Relaxed point defects in Cu2CdSiSeS3 (Cm)

Each is one defect in a periodic cell, named by the atoms that it adds and removes. Nearby atoms may have rearranged, and its site needn't be the most stable one. Unless it was free, the lattice is the bulk crystal's, which may come from another functional.

One S vacancy (Cd6Cu12S17Se6Si6, charge +2), relaxed in r2SCAN:
47
Lattice="3.8481 -7.8053 -5.2043 3.9741 -7.8053 5.202 -7.8222 -7.8053 0.0024" pbc="T T T"
S -1.954 -13.384 -4.001
S 1.856 -9.491 -4.031
Cd -2.471 -15.661 -3.108
Si -2.016 -11.701 -2.657
Cd 2.015 -11.663 -2.679
Si 1.815 -7.792 -2.716
S 0.138 -7.783 -1.373
Se -0.204 -19.506 -1.338
Se 3.582 -15.589 -1.342
S -3.703 -11.744 -1.338
S 4.133 -11.675 -1.328
Se -0.206 -11.623 -1.265
Se -4.141 -7.804 -1.35
Se 3.571 -7.803 -1.27
Se -0.241 -3.951 -1.255
Cu -3.956 -9.862 -0.128
Cu -3.997 -5.745 -0.147
Cu 0.048 -21.527 0.046
Cu 3.928 -17.639 -0.047
Cu -4.011 -13.561 0.008
Cu 3.92 -13.541 -0.045
Cu 3.858 -9.856 -0.01
Cu -0.018 -1.895 0.037
Cu -0.106 -9.519 0.145
Cu -0.109 -6.055 0.15
Cu -0.119 -17.935 0.421
Cu -0.114 -13.284 0.408
S -2.057 -13.981 1.12
S 5.846 -13.918 1.134
S -5.839 -10.089 1.122
S 1.967 -17.842 1.162
S -2.061 -17.33 1.203
S 1.971 -13.388 1.17
S 1.931 -9.98 1.207
S -2.125 -9.55 1.18
S -2.144 -6.022 1.154
S 1.909 -5.658 1.239
Si -1.208 -7.78 1.821
Cd 2.015 -15.624 2.416
Cd -1.89 -19.559 2.503
Si -1.983 -15.632 2.508
Cd -1.821 -11.801 2.472
Si 1.966 -11.702 2.51
Si 1.936 -3.931 2.514
Cd 2.123 -7.838 2.637
S 0.283 -11.667 3.852
S -3.576 -15.605 3.962

One S vacancy (Cd6Cu12S17Se6Si6, charge -2), loosely relaxed in r2SCAN:
47
Lattice="3.8481 -7.8053 -5.2043 3.9741 -7.8053 5.202 -7.8222 -7.8053 0.0024" pbc="T T T"
S 1.805 -9.532 -4.068
S -2.027 -13.518 -3.942
Si -2.048 -11.8 -2.753
Cd 1.983 -11.796 -2.828
Si 1.924 -7.828 -2.753
Se 3.822 -7.82 -1.552
Cd -0.579 -15.623 -1.452
Se 3.447 -15.603 -1.43
S -3.701 -11.732 -1.351
S 4.09 -11.713 -1.383
S 0.224 -7.81 -1.419
Se -0.283 -19.427 -1.276
Se -0.214 -11.824 -1.343
Se -4.232 -7.792 -1.302
Se -0.269 -3.847 -1.344
Cu 0.062 -9.712 -0.166
Cu 3.829 -17.594 -0.084
Cu -3.991 -13.688 -0.123
Cu 3.814 -13.614 -0.1
Cu 3.851 -9.778 -0.132
Cu 0.092 -5.943 -0.14
Cu 0.02 -21.499 0.049
Cu -3.953 -9.887 -0.011
Cu -3.984 -5.695 -0.01
Cu 0.005 -1.842 0.092
Cu -0.195 -17.543 0.29
Cu -0.206 -13.675 0.271
S -1.915 -6.068 0.913
S -1.898 -9.549 0.95
S 5.781 -13.937 1.089
S 1.928 -9.976 1.127
S 1.889 -17.839 1.186
S 1.87 -13.394 1.166
S -5.865 -9.942 1.237
S 1.946 -5.618 1.176
S -2.183 -17.346 1.33
S -2.179 -13.867 1.316
Si -2.243 -7.796 2.238
Si 1.92 -3.853 2.437
Cd -1.852 -19.625 2.49
Cd 1.977 -15.622 2.48
Si 1.907 -11.67 2.459
Cd -1.934 -11.583 2.463
Si -2.1 -15.608 2.573
Cd 1.92 -7.811 2.552
S 0.226 -11.662 3.812
S -3.744 -15.584 3.945

One S vacancy (Cd6Cu12S17Se6Si6, charge +1, atomic moments summing to 0.7 μB), relaxed in r2SCAN:
47
Lattice="3.8481 -7.8053 -5.2043 3.9741 -7.8053 5.202 -7.8222 -7.8053 0.0024" pbc="T T T"
S -1.96 -13.394 -4.008
S 1.87 -9.511 -4.016
Cd -2.483 -15.661 -3.112
Si -2.022 -11.722 -2.652
Cd 2.019 -11.734 -2.711
Si 1.811 -7.797 -2.729
Se -4.15 -7.803 -1.356
S 0.134 -7.784 -1.408
Se -0.198 -19.508 -1.339
S -3.716 -11.748 -1.34
S 4.134 -11.668 -1.324
Se -0.207 -11.636 -1.277
Se 3.56 -7.794 -1.261
Se -0.229 -3.94 -1.265
Se 3.463 -15.6 -1.248
Cu -3.95 -9.857 -0.129
Cu -3.968 -5.757 -0.126
Cu 0.052 -21.533 0.028
Cu 3.947 -17.656 -0.038
Cu -4.011 -13.551 0.021
Cu 3.928 -13.543 -0.048
Cu 3.849 -9.854 -0.001
Cu -0.021 -1.878 0.024
Cu -0.085 -9.543 0.14
Cu -0.087 -6.037 0.133
Cu -0.115 -17.953 0.427
Cu -0.113 -13.275 0.415
S -2.059 -13.96 1.134
S 5.859 -13.917 1.128
S -5.848 -10.083 1.118
S 1.972 -17.866 1.173
S -2.056 -17.314 1.187
S 1.974 -13.367 1.175
S 1.939 -9.965 1.238
S -2.149 -9.539 1.195
S -2.14 -6.051 1.173
S 1.912 -5.649 1.258
Si -0.996 -7.8 1.726
Cd 2.01 -15.622 2.393
Cd -1.809 -11.725 2.432
Cd -1.894 -19.55 2.486
Si -1.991 -15.622 2.504
Si 1.966 -11.69 2.521
Si 1.938 -3.918 2.516
Cd 1.984 -7.821 2.734
S -3.607 -15.605 3.931
S 0.279 -11.68 3.854

One S vacancy (Cd6Cu12S17Se6Si6, charge -1, atomic moments summing to 0.6 μB), loosely relaxed in r2SCAN:
47
Lattice="3.8481 -7.8053 -5.2043 3.9741 -7.8053 5.202 -7.8222 -7.8053 0.0024" pbc="T T T"
S 1.822 -9.518 -4.072
S -2.033 -13.523 -3.913
Si -2.082 -11.78 -2.755
Cd 1.987 -11.761 -2.814
Si 1.909 -7.82 -2.745
Cd -0.672 -15.624 -1.606
Se 3.785 -7.819 -1.521
Se 3.497 -15.615 -1.388
Se -0.24 -11.759 -1.356
S -3.727 -11.708 -1.35
S 4.091 -11.707 -1.376
S 0.218 -7.796 -1.399
Se -0.267 -19.497 -1.319
Se -4.217 -7.787 -1.313
Se -0.282 -3.852 -1.323
Cu 3.852 -17.638 -0.068
Cu -4.015 -13.664 -0.131
Cu 3.839 -13.594 -0.087
Cu 3.834 -9.788 -0.127
Cu 0.028 -9.681 -0.117
Cu 0.046 -5.935 -0.101
Cu -3.97 -9.873 0
Cu -3.997 -5.71 0.013
Cu 0.029 -21.532 0.062
Cu 0.03 -1.83 0.094
Cu -0.184 -17.671 0.23
Cu -0.175 -13.558 0.229
S -1.942 -9.521 1.02
S -1.955 -6.093 0.998
S 5.789 -13.932 1.099
S 1.913 -9.989 1.136
S 1.892 -17.828 1.164
S -2.131 -17.33 1.246
S -2.132 -13.914 1.213
S 1.893 -13.408 1.166
S 1.928 -5.605 1.166
S -5.86 -9.91 1.276
Si -2.158 -7.803 2.338
Cd -1.917 -11.644 2.432
Si 1.907 -3.853 2.434
Si -2.066 -15.614 2.545
Cd 2 -15.628 2.501
Cd 5.932 -11.797 2.483
Si 1.9 -11.683 2.468
Cd 1.959 -7.804 2.513
S 0.218 -11.692 3.817
S -3.715 -15.59 3.911

One Se vacancy (Cd6Cu12S18Se5Si6, charge +2), relaxed in r2SCAN:
47
Lattice="3.8481 -7.8053 -5.2043 3.9741 -7.8053 5.202 -7.8222 -7.8053 0.0024" pbc="T T T"
S -2.127 -13.403 -3.996
S 1.952 -9.558 -4.021
Si 1.347 -7.816 -3.09
Cd -1.477 -15.619 -3.049
Cd 1.888 -11.827 -2.7
Si -2.066 -11.7 -2.678
S 4.05 -11.667 -1.39
Se -0.28 -19.478 -1.302
S 0.273 -15.604 -1.296
Se 3.71 -15.57 -1.302
S -3.763 -11.675 -1.348
Se -0.286 -11.724 -1.272
S 0.229 -7.803 -1.331
Se -0.291 -3.907 -1.283
Se -4.245 -7.794 -1.242
Cu 0.002 -21.539 -0.098
Cu 0.002 -1.842 -0.094
Cu 3.952 -17.616 0.018
Cu 0.039 -17.461 0.007
Cu 0.048 -13.762 0.014
Cu 3.842 -13.481 -0.013
Cu -0.047 -9.675 -0.025
Cu -0.021 -5.945 -0.008
Cu -3.955 -9.86 0.055
Cu -3.978 -5.742 0.062
Cu -3.824 -13.156 0.307
Cu 3.987 -10.241 0.318
S -1.945 -13.955 1.127
S 5.849 -13.886 1.103
S 1.914 -10.03 1.145
S -1.985 -6.163 1.142
S 1.963 -17.82 1.183
S -1.933 -17.301 1.161
S 1.934 -13.43 1.236
S -5.97 -10.006 1.176
S -1.973 -9.523 1.197
S 1.936 -5.592 1.157
Cd 2.025 -7.826 2.434
Si -2.02 -15.617 2.496
Cd 1.912 -15.649 2.546
Cd -1.891 -11.758 2.488
Si 1.885 -11.71 2.521
Cd 5.884 -11.687 2.517
Si -1.929 -7.829 2.518
Si 1.906 -3.905 2.503
S -3.69 -15.594 3.836
S 0.232 -11.688 3.9

One Se vacancy (Cd6Cu12S18Se5Si6, charge -2), loosely relaxed in r2SCAN:
47
Lattice="3.8481 -7.8053 -5.2043 3.9741 -7.8053 5.202 -7.8222 -7.8053 0.0024" pbc="T T T"
S 1.803 -9.507 -4.167
S -2.077 -13.535 -3.873
Cd 1.937 -11.669 -2.849
Si 2.082 -7.775 -2.823
Cd -5.795 -11.864 -2.698
Si -2.047 -11.767 -2.731
Cd -3.316 -15.619 -1.522
S 0.078 -15.625 -1.507
Se 3.658 -15.591 -1.381
S 4.073 -11.61 -1.428
S 0.3 -7.79 -1.426
Se -0.282 -19.5 -1.336
S -3.68 -11.74 -1.274
Se -0.235 -11.698 -1.33
Se -4.105 -7.805 -1.266
Se -0.247 -3.896 -1.341
Cu 3.846 -17.665 -0.104
Cu 0.018 -17.395 -0.08
Cu 0.038 -13.845 -0.123
Cu 3.827 -13.491 -0.147
Cu 0.032 -9.608 -0.071
Cu 0.042 -5.985 -0.073
Cu 0.026 -21.531 0.021
Cu -0.001 -1.851 0.023
Cu -3.766 -13.546 0.136
Cu -3.961 -9.869 0.058
Cu 4.073 -9.848 0.079
Cu -4.011 -5.751 0.091
S 5.763 -13.87 0.99
S 1.929 -13.431 1.146
S 2.008 -10.016 1.092
S -1.929 -9.502 1.146
S -1.952 -6.11 1.114
S 1.994 -5.598 1.131
S 1.923 -17.844 1.154
S -1.842 -13.926 1.242
S -1.847 -17.379 1.298
S -5.909 -9.894 1.251
Si 1.937 -11.725 2.448
Cd 2.085 -7.821 2.435
Si 1.915 -3.832 2.414
Si -1.921 -15.64 2.548
Cd 2.104 -15.649 2.5
Cd -1.898 -11.685 2.493
Si -2.05 -7.799 2.478
S 0.268 -11.749 3.828
S -3.618 -15.592 3.866

One Se vacancy (Cd6Cu12S18Se5Si6, charge +1, atomic moments summing to 0.6 μB), loosely relaxed in r2SCAN:
47
Lattice="3.8481 -7.8053 -5.2043 3.9741 -7.8053 5.202 -7.8222 -7.8053 0.0024" pbc="T T T"
S -2.13 -13.418 -4.004
S 1.988 -9.556 -3.995
Si 0.913 -7.845 -3.305
Cd -1.469 -15.621 -3.057
Cd 1.865 -11.766 -2.742
Si -2.075 -11.713 -2.683
Cd -1.9 -7.834 -2.591
S -3.774 -11.678 -1.354
S 4.037 -11.659 -1.407
Se -0.273 -19.485 -1.304
S 0.277 -15.607 -1.295
Se 3.707 -15.546 -1.313
Se -0.294 -11.741 -1.278
Se -4.194 -7.789 -1.284
Se -0.298 -3.897 -1.265
S 0.346 -7.817 -1.21
Cu -0.014 -21.566 -0.094
Cu 0.001 -1.815 -0.083
Cu 0.036 -17.469 0.003
Cu 0.054 -13.765 0.017
Cu 3.903 -13.447 0.038
Cu -3.943 -9.846 0.038
Cu -0.034 -9.705 -0.01
Cu -0.022 -5.944 -0.003
Cu -3.981 -5.743 0.043
Cu 3.968 -17.577 0.075
Cu -3.823 -13.146 0.312
Cu 3.993 -10.25 0.317
S -1.946 -13.97 1.115
S 5.875 -13.905 1.118
S 1.938 -17.835 1.199
S -1.923 -17.328 1.173
S 1.934 -13.41 1.237
S -5.951 -10.001 1.165
S 1.926 -10.029 1.164
S -1.977 -9.526 1.203
S -2.001 -6.146 1.155
S 1.935 -5.572 1.168
Cd 2.027 -7.815 2.433
Si -1.996 -15.633 2.486
Cd -1.887 -11.766 2.48
Cd 5.857 -11.769 2.496
Si 1.884 -11.708 2.532
Si -1.926 -7.821 2.51
Si 1.905 -3.889 2.51
S -3.666 -15.596 3.819
S 0.221 -11.667 3.901

One Se vacancy (Cd6Cu12S18Se5Si6, charge -1, atomic moments summing to 0.6 μB), relaxed in r2SCAN:
47
Lattice="3.8481 -7.8053 -5.2043 3.9741 -7.8053 5.202 -7.8222 -7.8053 0.0024" pbc="T T T"
S 1.85 -9.502 -4.119
S -2.073 -13.547 -3.855
Cd 1.917 -11.71 -2.826
Si 2.012 -7.797 -2.776
Si -2.041 -11.759 -2.74
Cd -3.351 -15.607 -1.66
S 0.097 -15.616 -1.488
Se 3.653 -15.599 -1.36
S 4.082 -11.68 -1.447
S 0.297 -7.79 -1.398
Se -0.26 -19.529 -1.324
S -3.712 -11.682 -1.331
Se -0.247 -11.696 -1.314
Se -4.125 -7.8 -1.298
Se -0.236 -3.879 -1.323
Cu 3.87 -17.667 -0.072
Cu 0.027 -17.412 -0.098
Cu 0.072 -13.827 -0.112
Cu 3.858 -13.521 -0.097
Cu 0.027 -9.622 -0.054
Cu 0.042 -5.967 -0.061
Cu 0.048 -21.562 0.024
Cu 0.044 -1.842 0.043
Cu -3.773 -13.407 0.123
Cu 4.049 -9.995 0.078
Cu -3.957 -9.852 0.058
Cu -4.018 -5.753 0.083
S 1.922 -17.844 1.143
S 5.811 -13.907 1.056
S 1.995 -10.006 1.11
S -1.956 -6.122 1.103
S 1.997 -5.596 1.126
S -1.887 -17.337 1.209
S -1.874 -13.938 1.166
S 1.947 -13.419 1.162
S -1.931 -9.499 1.151
S -5.883 -9.877 1.289
Si 1.946 -3.84 2.42
Cd -1.857 -19.605 2.466
Si -1.941 -15.625 2.515
Cd 2.085 -15.65 2.482
Cd -1.888 -11.695 2.475
Si 1.946 -11.717 2.468
Si -2.047 -7.798 2.483
Cd 2.058 -7.809 2.466
S 0.271 -11.735 3.837
S -3.621 -15.605 3.851

One Cd vacancy (Cd5Cu12S18Se6Si6, charge -2), loosely relaxed in r2SCAN:
47
Lattice="3.8481 -7.8053 -5.2043 3.9741 -7.8053 5.202 -7.8222 -7.8053 0.0024" pbc="T T T"
S 1.84 -9.503 -4.02
S -2.031 -13.479 -3.908
Si -2.064 -11.744 -2.753
Si 1.771 -15.606 -2.658
Cd 1.96 -11.719 -2.705
Si 1.916 -7.807 -2.669
S 0.064 -15.607 -1.452
Se 3.798 -7.807 -1.495
S 4.112 -11.717 -1.351
Se -0.285 -19.547 -1.298
Se 3.647 -15.609 -1.325
S -3.707 -11.667 -1.329
Se -0.274 -11.683 -1.309
Se -4.18 -7.787 -1.289
S 0.194 -7.793 -1.345
Se -0.273 -3.877 -1.302
Cu -0.035 -17.418 -0.076
Cu -0.019 -13.816 -0.077
Cu -3.939 -13.639 -0.105
Cu 3.92 -9.773 -0.099
Cu 3.872 -17.661 -0.006
Cu 3.88 -13.569 -0.003
Cu -0.033 -9.645 0.005
Cu -0.009 -5.954 0.003
Cu 0.05 -21.57 0.067
Cu -3.955 -9.854 0.062
Cu -3.975 -5.73 0.067
Cu 0.016 -1.845 0.091
S 1.95 -10.011 1.13
S 1.891 -17.802 1.155
S -1.982 -17.31 1.188
S -1.994 -13.921 1.157
S 5.826 -13.917 1.167
S 1.899 -13.403 1.168
S -1.977 -9.498 1.209
S -1.984 -6.112 1.174
S 1.952 -5.624 1.159
S -5.884 -9.949 1.263
Si 1.919 -3.868 2.436
Cd -1.863 -19.532 2.501
Si -1.993 -15.608 2.5
Cd 2.007 -15.625 2.487
Cd -1.923 -11.729 2.494
Si 1.915 -11.7 2.479
Cd 2.047 -7.82 2.476
S -3.65 -15.608 3.884
S 0.249 -11.706 3.853

One Cd vacancy (Cd5Cu12S18Se6Si6, charge -1, atomic moments summing to 0.9 μB), relaxed in r2SCAN:
47
Lattice="3.8481 -7.8053 -5.2043 3.9741 -7.8053 5.202 -7.8222 -7.8053 0.0024" pbc="T T T"
S 1.852 -9.498 -4.024
S -2.039 -13.476 -3.912
Si 1.778 -15.605 -2.659
Si -2.063 -11.747 -2.742
Cd 1.951 -11.716 -2.713
Si 1.918 -7.805 -2.672
S 0.053 -15.605 -1.469
Se 3.823 -7.813 -1.507
S 4.107 -11.712 -1.355
Se -0.28 -19.529 -1.281
Se 3.643 -15.606 -1.309
S -3.71 -11.681 -1.318
Se -0.272 -11.691 -1.301
Se -4.176 -7.788 -1.284
S 0.196 -7.796 -1.347
Se -0.268 -3.879 -1.287
Cu -0.016 -17.396 -0.083
Cu -0.021 -13.825 -0.086
Cu -3.956 -13.663 -0.111
Cu 3.919 -9.776 -0.103
Cu 3.872 -17.663 -0.002
Cu 3.879 -13.562 -0.006
Cu -0.037 -9.645 -0.001
Cu -0.01 -5.962 0
Cu 0.054 -21.564 0.05
Cu -3.964 -9.861 0.054
Cu -3.988 -5.728 0.07
Cu 0.034 -1.846 0.071
S 1.947 -10.011 1.131
S 1.894 -17.81 1.162
S -1.977 -17.303 1.188
S -1.996 -13.919 1.16
S 5.832 -13.912 1.169
S 1.901 -13.405 1.171
S -1.98 -9.502 1.211
S -1.984 -6.112 1.176
S 1.947 -5.623 1.164
S -5.881 -9.953 1.261
Si 1.921 -3.868 2.444
Cd -1.87 -19.524 2.501
Si -1.991 -15.605 2.504
Cd 2.007 -15.624 2.49
Cd -1.917 -11.728 2.5
Si 1.92 -11.7 2.483
Cd 2.025 -7.824 2.478
S -3.662 -15.604 3.875
S 0.254 -11.705 3.86

One Si vacancy (Cd6Cu12S18Se6Si5, charge -4), loosely relaxed in r2SCAN:
47
Lattice="3.8481 -7.8053 -5.2043 3.9741 -7.8053 5.202 -7.8222 -7.8053 0.0024" pbc="T T T"
S -2.007 -13.45 -4.022
S 1.877 -9.558 -3.947
Cd 1.975 -11.967 -2.847
Si -2.014 -11.752 -2.712
Si 1.881 -7.826 -2.709
Cd -1.68 -15.638 -2.566
Se 3.49 -15.608 -1.355
S -3.719 -11.752 -1.376
S 0.218 -7.783 -1.361
Se 3.708 -7.794 -1.354
Se -0.257 -19.506 -1.3
Se -0.228 -11.74 -1.324
S 4.097 -11.713 -1.336
Se -4.18 -7.812 -1.316
Se -0.252 -3.859 -1.343
S 0.265 -15.602 -1.172
Cu 3.9 -13.697 -0.057
Cu 0.024 -21.554 -0.002
Cu 3.933 -17.52 -0.04
Cu -3.947 -13.58 0.013
Cu -3.865 -9.917 0.006
Cu 3.875 -9.851 -0.03
Cu -0.097 -9.664 0.002
Cu -0.045 -5.931 0.011
Cu -3.867 -5.68 -0.033
Cu -0.036 -1.858 0.04
Cu -0.075 -17.415 0.056
Cu -0.065 -13.803 0.066
S 1.912 -9.963 1.146
S -2.006 -9.448 1.118
S -1.994 -6.161 1.051
S 1.918 -17.865 1.168
S -2.049 -17.321 1.23
S 5.863 -13.928 1.166
S 1.931 -13.363 1.192
S -5.887 -10.007 1.181
S 1.924 -5.612 1.201
S -2.045 -13.881 1.255
Cd -1.895 -11.506 2.33
Cd 2.036 -15.629 2.445
Cd -1.875 -19.551 2.475
Si -2.008 -15.602 2.517
Si 1.895 -11.653 2.475
Si 1.919 -3.908 2.504
Cd 1.856 -7.824 2.724
S 0.226 -11.635 3.814
S -3.665 -15.615 3.89

One Si vacancy (Cd6Cu12S18Se6Si5, charge -3, atomic moments summing to 0.8 μB), loosely relaxed in r2SCAN:
47
Lattice="3.8481 -7.8053 -5.2043 3.9741 -7.8053 5.202 -7.8222 -7.8053 0.0024" pbc="T T T"
S -2.008 -13.437 -4.002
S 1.886 -9.571 -3.943
Cd 1.979 -11.971 -2.824
Si -2.026 -11.733 -2.704
Si 1.894 -7.831 -2.715
Cd -1.706 -15.637 -2.565
Se 3.491 -15.605 -1.364
S -3.723 -11.743 -1.354
S 0.228 -7.785 -1.37
Se -0.264 -19.492 -1.287
Se -0.229 -11.756 -1.304
S 4.098 -11.718 -1.336
Se -4.187 -7.797 -1.322
Se 3.705 -7.796 -1.344
Se -0.256 -3.87 -1.331
S 0.275 -15.615 -1.211
Cu 3.905 -13.693 -0.053
Cu 0.034 -21.547 -0.001
Cu 3.95 -17.498 -0.04
Cu -0.083 -13.84 0.043
Cu -3.947 -13.591 0.02
Cu -3.864 -9.9 -0.003
Cu 3.877 -9.855 -0.039
Cu -0.07 -9.692 -0.036
Cu -0.06 -5.924 -0.002
Cu -3.871 -5.676 -0.038
Cu -0.032 -1.856 0.038
Cu -0.083 -17.397 0.063
S -2.004 -6.169 1.036
S -1.972 -9.45 1.059
S 1.926 -17.853 1.171
S -2.053 -17.315 1.231
S 5.867 -13.935 1.161
S 1.921 -13.377 1.181
S -5.886 -10.006 1.184
S 1.925 -9.976 1.161
S 1.922 -5.62 1.205
S -2.04 -13.863 1.262
Cd -1.911 -11.49 2.377
Cd -1.881 -19.552 2.476
Si -2.021 -15.594 2.52
Cd 2.036 -15.625 2.451
Si 1.891 -11.676 2.477
Si 1.918 -3.911 2.5
Cd 1.859 -7.832 2.727
S 0.226 -11.626 3.825
S -3.67 -15.611 3.898

One interstitial S atom (Cd6Cu12S19Se6Si6, charge -2), loosely relaxed in r2SCAN:
49
Lattice="3.8481 -7.8053 -5.2043 3.9741 -7.8053 5.202 -7.8222 -7.8053 0.0024" pbc="T T T"
S -2.189 -13.44 -3.975
S 1.847 -9.465 -3.994
Cd -1.86 -15.753 -2.784
Si -2.047 -11.701 -2.753
Si 1.866 -7.779 -2.704
Cd -1.989 -7.852 -2.519
Cd 2.084 -11.383 -2.279
Se 3.587 -15.571 -1.364
S -3.7 -11.652 -1.406
Se 3.721 -7.78 -1.378
Se -0.237 -3.852 -1.381
Se -0.387 -19.543 -1.32
S 0.17 -15.743 -1.282
Se -0.276 -11.781 -1.314
S 0.242 -7.792 -1.27
Se -4.268 -7.854 -1.222
S 4.274 -11.473 -0.861
Cu -3.496 -13.532 -0.206
Cu 0.64 -5.903 -0.161
Cu -0.084 -21.548 -0.056
Cu -0.045 -17.604 0.047
Cu 3.91 -17.563 -0.034
Cu 0.124 -13.86 -0.044
Cu 3.827 -13.524 0.006
Cu -0.123 -9.71 -0.019
Cu -4.209 -5.676 -0.031
Cu -0.033 -1.832 0.011
Cu -3.921 -9.933 0.089
Cu 3.776 -9.563 0.215
S -2.407 -6.59 0.936
S 2.555 -5.663 1.121
S 1.95 -17.785 1.171
S -1.997 -17.272 1.219
S -1.784 -13.955 1.206
S 5.794 -13.924 1.166
S -5.943 -10.115 1.152
S 1.8 -10.021 1.202
S 1.933 -13.479 1.274
S -1.987 -9.79 1.297
S -0.215 -5.03 1.734
Cd -1.88 -19.523 2.413
Si -2.116 -7.954 2.419
Cd 1.949 -7.736 2.408
Si 1.579 -4.101 2.441
Si -2.011 -15.631 2.534
Si 1.906 -11.724 2.514
Cd -1.974 -11.91 2.697
S -3.718 -15.614 3.851
S 0.263 -11.678 3.919

One interstitial S atom (Cd6Cu12S19Se6Si6, charge -1, atomic moments summing to 0.8 μB), loosely relaxed in r2SCAN:
49
Lattice="3.8481 -7.8053 -5.2043 3.9741 -7.8053 5.202 -7.8222 -7.8053 0.0024" pbc="T T T"
S -2.123 -13.448 -4.009
S 1.846 -9.431 -4.019
Cd -1.877 -15.751 -2.808
Si -2.048 -11.716 -2.762
Si 1.885 -7.74 -2.738
Cd -1.989 -7.88 -2.604
Cd 2.092 -11.079 -2.077
Se -0.357 -19.585 -1.382
S 0.211 -15.716 -1.381
S -3.694 -11.686 -1.393
Se 3.717 -7.795 -1.388
Se 3.619 -15.563 -1.343
Se -0.271 -11.826 -1.336
S 0.236 -7.824 -1.327
Se -0.275 -3.915 -1.328
Se -4.231 -7.846 -1.241
S 4.342 -11.462 -0.808
Cu -0.049 -21.559 -0.052
Cu -0.046 -17.592 -0.051
Cu -3.647 -13.562 -0.14
Cu -0.05 -9.75 -0.081
Cu 3.911 -17.585 -0.034
Cu 0.098 -13.897 -0.043
Cu -4.087 -5.704 -0.01
Cu -0.031 -1.858 0
Cu 3.836 -13.501 0.054
Cu -3.904 -9.93 0.059
Cu 0.096 -6.027 0.102
Cu 3.811 -9.553 0.243
S -2.193 -6.587 0.818
S 2.315 -5.722 1.048
S 1.929 -17.816 1.132
S -5.929 -10.125 1.134
S -1.95 -17.28 1.222
S -1.844 -13.969 1.164
S 5.821 -13.87 1.166
S 1.827 -10.023 1.223
S -1.944 -9.769 1.236
S 1.91 -13.473 1.258
S -0.294 -4.87 1.942
Si -2.011 -7.956 2.385
Cd -1.902 -19.495 2.483
Si -1.989 -15.627 2.528
Si 1.89 -11.739 2.523
Cd 2.001 -7.778 2.477
Si 1.621 -4.069 2.456
Cd -1.938 -11.894 2.617
S -3.681 -15.627 3.861
S 0.245 -11.69 3.911

One interstitial Se atom (Cd6Cu12S18Se7Si6, charge -2), loosely relaxed in r2SCAN:
49
Lattice="3.8481 -7.8053 -5.2043 3.9741 -7.8053 5.202 -7.8222 -7.8053 0.0024" pbc="T T T"
S -2.199 -13.419 -3.991
S 1.851 -9.44 -4.002
Cd -1.831 -15.703 -2.809
Si -2.055 -11.682 -2.758
Si 1.86 -7.744 -2.74
Cd -1.985 -7.835 -2.547
Cd 2.202 -11.045 -1.974
Se -0.285 -19.532 -1.37
Se 3.579 -15.621 -1.367
Se -0.27 -11.788 -1.36
S -3.735 -11.643 -1.44
Se 3.713 -7.766 -1.412
Se -0.18 -3.814 -1.428
S 0.18 -15.739 -1.288
Se -4.28 -7.855 -1.276
S 0.239 -7.764 -1.297
S 4.512 -11.558 -0.689
Cu -3.573 -13.513 -0.215
Cu 0.578 -5.839 -0.206
Cu -0.096 -21.529 -0.069
Cu 0.109 -13.844 -0.071
Cu -0.1 -9.715 -0.093
Cu -4.246 -5.703 -0.077
Cu -0.068 -17.604 0.043
Cu 3.915 -17.595 -0.005
Cu 3.782 -13.603 -0.024
Cu 3.664 -9.634 0.038
Cu -0.014 -1.81 0.016
Cu -3.925 -9.936 0.065
S -2.45 -6.608 0.92
S -2.061 -17.189 1.14
S 5.79 -13.901 1.149
S 2.472 -5.651 1.094
S 1.934 -17.772 1.162
S -1.815 -13.906 1.157
S -5.925 -10.084 1.168
S 1.777 -9.992 1.218
S -1.974 -9.771 1.243
S 1.914 -13.458 1.255
Se -0.378 -4.925 1.809
Cd -1.863 -19.443 2.283
Si -2.121 -7.961 2.4
Cd 1.945 -7.701 2.437
Si -2.027 -15.579 2.486
Si 1.931 -11.716 2.51
Si 1.629 -4.065 2.483
Cd -1.878 -11.868 2.644
S -3.713 -15.591 3.836
S 0.307 -11.69 3.931

One interstitial Se atom (Cd6Cu12S18Se7Si6, charge -1, atomic moments summing to 0.8 μB), loosely relaxed in r2SCAN:
49
Lattice="3.8481 -7.8053 -5.2043 3.9741 -7.8053 5.202 -7.8222 -7.8053 0.0024" pbc="T T T"
S -2.126 -13.431 -4.021
S 1.842 -9.405 -4.038
Se 3.367 -12.608 -3.152
Cd -1.866 -15.718 -2.822
Si -2.056 -11.698 -2.767
Si 1.872 -7.707 -2.78
Cd -1.992 -7.863 -2.624
Cd 2.144 -10.767 -1.847
Se -0.289 -19.569 -1.426
S 0.225 -15.712 -1.405
Se 3.617 -15.601 -1.352
Se -0.254 -11.842 -1.4
S -3.719 -11.675 -1.416
S 0.237 -7.801 -1.355
Se 3.707 -7.763 -1.419
Se -0.247 -3.891 -1.352
Se -4.242 -7.836 -1.268
S 4.502 -11.496 -0.71
Cu -0.018 -9.774 -0.152
Cu -0.04 -21.535 -0.073
Cu -0.058 -17.585 -0.063
Cu 0.088 -13.885 -0.07
Cu -3.713 -13.532 -0.132
Cu 3.907 -17.61 -0.025
Cu 3.836 -13.545 0.022
Cu -3.91 -9.926 0.042
Cu 0.068 -5.972 0.049
Cu -4.083 -5.701 -0.011
Cu -0.031 -1.841 0
Cu 3.746 -9.564 0.138
S -2.181 -6.609 0.761
S 2.237 -5.684 1.04
S 1.916 -17.801 1.123
S -1.87 -13.943 1.119
S 5.838 -13.839 1.149
S -5.929 -10.099 1.139
S -1.988 -17.224 1.172
S 1.913 -13.458 1.221
S 1.814 -10.003 1.238
S -1.928 -9.757 1.181
Cd -1.899 -19.439 2.418
Si -2.001 -7.962 2.356
Si -1.998 -15.589 2.497
Si 1.906 -11.743 2.516
Cd 1.999 -7.734 2.479
Si 1.643 -4.032 2.482
Cd -1.883 -11.87 2.564
S -3.68 -15.611 3.844
S 0.263 -11.696 3.903
